Relaxed structures: Zn0.4375Cd0.5625Se/Hg0.6875Zn0.3125Se on InP(001)

Each layer is strained to the substrate's lattice, and an alloy is one quasirandom cell.

A superlattice of the two layers (Cd14Hg18Se48Zn16), relaxed in r2SCAN:
96
Lattice="8.3226 0 0 0 8.3226 0 0 0 36.2816" pbc="T T T"
Zn 0.027 0.033 0.724
Cd 4.122 0.041 0.728
Zn 0.026 4.126 0.706
Cd 4.123 4.117 0.765
Se 6.349 0.004 2.105
Se 6.368 4.156 2.135
Se 1.963 0.101 2.216
Se 1.94 4.046 2.246
Zn 2.003 2.053 3.676
Cd 6.287 2.064 3.728
Cd 2.025 6.25 3.697
Cd 6.308 6.258 3.706
Se 4.02 2.073 5.066
Se 0.119 1.956 5.231
Se 4.163 6.235 5.214
Se 0.005 6.358 5.37
Cd 0.025 4.113 6.713
Cd 4.088 4.103 6.745
Zn 0.032 0.038 6.761
Cd 4.102 0.042 6.755
Se 6.35 0.124 8.15
Se 6.238 4.044 8.247
Se 1.945 0.001 8.285
Se 2.037 4.161 8.38
Zn 6.318 2.059 9.646
Cd 6.323 6.27 9.645
Zn 2.002 2.059 9.652
Zn 2.001 6.265 9.654
Se 4.159 2.044 10.834
Se 4.045 6.257 10.96
Se -0.001 2.087 11.098
Se 0.119 6.231 11.221
Cd 4.11 4.105 12.444
Zn 0.031 0.034 12.477
Cd 4.104 0.037 12.505
Zn 0.034 4.123 12.54
Se 6.315 4.156 13.89
Se 6.344 8.316 13.851
Se 1.955 0.111 13.991
Se 1.997 4.035 14.027
Zn 2.032 2.05 15.472
Cd 6.257 2.053 15.472
Cd 2.048 6.249 15.464
Cd 6.266 6.255 15.471
Se 4.037 1.92 16.915
Se 0.102 2.053 16.941
Se 4.156 6.385 17.044
Se 8.318 6.279 17.071
Hg 4.116 4.11 18.382
Zn 4.125 0.034 18.505
Hg 0.047 4.12 18.577
Hg 0.04 0.048 18.707
Se 6.069 0.079 20.013
Se 6.191 4.103 20.046
Se 2.264 0.014 20.104
Se 2.138 4.155 20.149
Hg 6.206 6.251 21.546
Hg 2.145 2.083 21.779
Hg 6.19 2.093 21.761
Hg 2.164 6.246 21.766
Se 8.278 6.256 23.206
Se 8.318 2.087 23.312
Se 4.256 6.101 23.373
Se 4.175 2.209 23.476
Hg 4.208 8.274 24.84
Zn 4.193 4.195 24.906
Hg 8.259 4.216 24.919
Hg 8.262 8.288 24.889
Se 2.209 4.306 26.323
Se 2.091 8.209 26.412
Se 6.093 4.168 26.466
Se 6.224 0.011 26.553
Hg 2.192 2.118 27.82
Zn 6.199 2.102 27.841
Zn 2.166 6.241 27.824
Zn 6.201 6.237 27.832
Se 0.02 6.213 29.03
Se 8.227 2.124 29.16
Se 4.177 6.359 29.249
Se 4.313 1.988 29.391
Hg 8.273 4.224 30.746
Hg 8.281 8.288 30.674
Hg 4.206 4.227 30.828
Zn 4.196 8.294 30.787
Se 2.164 8.31 32.169
Se 2.043 4.161 32.336
Se 6.16 8.235 32.264
Se 6.284 4.213 32.446
Hg 2.02 2.015 33.874
Hg 6.32 1.999 33.877
Hg 2.037 6.29 33.879
Hg 6.335 6.288 34.1
Se 4.162 2.088 35.412
Se 4.117 6.237 35.511
Se 0.014 2.061 35.615
Se 0.094 6.256 35.706
